Relaxed crystal structures

OsBe7Ge8As16 (P1), relaxed in r2SCAN:
{"group": "P1", "cell": {"a": 7.677, "b": 12.217, "c": 7.675, "alpha": 107.53, "beta": 90.56, "gamma": 108.72}, "sites": [["Os", "1a", 0.9843, 0.9977, 0.9792], ["Be", "1a", 0.6169, 0.7497, 0.122], ["Be", "1a", 0.7507, 0.5001, 0.25], ["Be", "1a", 0.3719, 0.2519, 0.3844], ["Be", "1a", 0.5009, -0.0001, 0.4994], ["Be", "1a", 0.1386, 0.7407, 0.6136], ["Be", "1a", 0.2499, 0.5003, 0.7489], ["Be", "1a", 0.8763, 0.2534, 0.873], ["Ge", "1a", 0.002, 0.0015, 0.5003], ["Ge", "1a", 0.1247, 0.7504, 0.1231], ["Ge", "1a", 0.7475, 0.5031, 0.7538], ["Ge", "1a", 0.8711, 0.2568, 0.3874], ["Ge", "1a", 0.4977, 0, -0.001], ["Ge", "1a", 0.627, 0.7473, 0.6204], ["Ge", "1a", 0.2507, 0.4968, 0.243], ["Ge", "1a", 0.375, 0.2494, 0.8753], ["As", "1a", 0.9635, 0.8604, 0.6816], ["As", "1a", 0.0766, 0.6245, 0.7991], ["As", "1a", 0.9189, 0.876, 0.169], ["As", "1a", 0.5467, 0.6262, 0.8272], ["As", "1a", 0.7028, 0.3763, 0.9535], ["As", "1a", 0.8238, 0.1375, 0.063], ["As", "1a", 0.6696, 0.3794, 0.43], ["As", "1a", 0.2903, 0.1249, 0.0842], ["As", "1a", 0.451, 0.8758, 0.2025], ["As", "1a", 0.5774, 0.6238, 0.2943], ["As", "1a", 0.431, 0.8747, 0.6725], ["As", "1a", 0.052, 0.6204, 0.3202], ["As", "1a", 0.2008, 0.376, 0.4526], ["As", "1a", 0.3287, 0.1248, 0.5515], ["As", "1a", 0.1749, 0.3736, 0.9189], ["As", "1a", 0.7987, 0.125, 0.5798]]}

PtBe8Ge7As16 (I-4), relaxed in r2SCAN:
{"group": "I-4", "cell": {"a": 7.662, "c": 21.533}, "sites": [["Pt", "2a", 0, 0, 0], ["Be", "4e", 0, 0, 0.2496], ["Be", "4f", 0, 0.5, 0.0037], ["Be", "8g", 0.2492, 0.2501, 0.8757], ["Ge", "2b", 0, 0, 0.5], ["Ge", "2c", 0, 0.5, 0.25], ["Ge", "2d", 0, 0.5, 0.75], ["Ge", "8g", 0.2451, 0.7469, 0.8765], ["As", "8g", 0.0131, 0.2619, 0.4367], ["As", "8g", 0.0127, 0.7652, 0.1866], ["As", "8g", 0.0154, 0.7637, 0.6876], ["As", "8g", 0.0171, 0.2693, 0.9412]]}

WBe8Ge7As16 (I-4), relaxed in r2SCAN:
{"group": "I-4", "cell": {"a": 7.652, "c": 21.777}, "sites": [["W", "2a", 0, 0, 0], ["Be", "4e", 0, 0, 0.2487], ["Be", "4f", 0, 0.5, 0.0004], ["Be", "8g", 0.2482, 0.2485, 0.3745], ["Ge", "2b", 0, 0, 0.5], ["Ge", "2c", 0, 0.5, 0.25], ["Ge", "2d", 0, 0.5, 0.75], ["Ge", "8g", 0.2477, 0.2487, 0.6257], ["As", "8g", 0.0143, 0.2638, 0.4375], ["As", "8g", 0.0138, 0.265, 0.9368], ["As", "8g", 0.0141, 0.7633, 0.1871], ["As", "8g", 0.0154, 0.7659, 0.6886]]}

AuBe8Ge7As16 (I-4), relaxed in r2SCAN:
{"group": "I-4", "cell": {"a": 7.629, "c": 21.831}, "sites": [["Au", "2a", 0, 0, 0], ["Be", "4e", 0, 0, 0.2473], ["Be", "4f", 0, 0.5, 0.0034], ["Be", "8g", 0.2459, 0.2497, 0.6253], ["Ge", "2b", 0, 0, 0.5], ["Ge", "2c", 0, 0.5, 0.25], ["Ge", "2d", 0, 0.5, 0.75], ["Ge", "8g", 0.245, 0.7478, 0.6248], ["As", "8g", 0.0136, 0.2362, 0.1861], ["As", "8g", 0.0137, 0.7383, 0.4368], ["As", "8g", 0.015, 0.2323, 0.6896], ["As", "8g", 0.0157, 0.7221, 0.9364]]}

RuBe7Ge8As16 (P1), relaxed in r2SCAN:
{"group": "P1", "cell": {"a": 7.668, "b": 12.196, "c": 7.662, "alpha": 107.22, "beta": 90.9, "gamma": 108.86}, "sites": [["Ru", "1a", 0.9755, 0.9982, 0.9708], ["Be", "1a", 0.6191, 0.7513, 0.1213], ["Be", "1a", 0.7507, 0.5, 0.2498], ["Be", "1a", 0.3685, 0.2503, 0.3809], ["Be", "1a", 0.5014, -0.0002, 0.5], ["Be", "1a", 0.1403, 0.7392, 0.6104], ["Be", "1a", 0.2501, 0.5004, 0.7487], ["Be", "1a", 0.8763, 0.2525, 0.877], ["Ge", "1a", 0.0021, -0.0007, 0.4966], ["Ge", "1a", 0.1247, 0.7513, 0.1212], ["Ge", "1a", 0.7458, 0.5026, 0.7547], ["Ge", "1a", 0.8699, 0.2588, 0.3935], ["Ge", "1a", 0.4962, 0.0016, 0.0007], ["Ge", "1a", 0.6313, 0.7479, 0.6215], ["Ge", "1a", 0.2521, 0.4975, 0.2421], ["Ge", "1a", 0.3727, 0.2481, 0.8742], ["As", "1a", 0.9687, 0.8583, 0.6794], ["As", "1a", 0.076, 0.6238, 0.7983], ["As", "1a", 0.9211, 0.8776, 0.1638], ["As", "1a", 0.547, 0.6263, 0.8278], ["As", "1a", 0.7016, 0.3748, 0.954], ["As", "1a", 0.8223, 0.1408, 0.0731], ["As", "1a", 0.6674, 0.3796, 0.4308], ["As", "1a", 0.2839, 0.1223, 0.0804], ["As", "1a", 0.4517, 0.8762, 0.2029], ["As", "1a", 0.5798, 0.6253, 0.2949], ["As", "1a", 0.4337, 0.8747, 0.6739], ["As", "1a", 0.053, 0.6201, 0.3175], ["As", "1a", 0.201, 0.3767, 0.453], ["As", "1a", 0.3287, 0.1246, 0.5506], ["As", "1a", 0.175, 0.3736, 0.9187], ["As", "1a", 0.8002, 0.124, 0.5825]]}
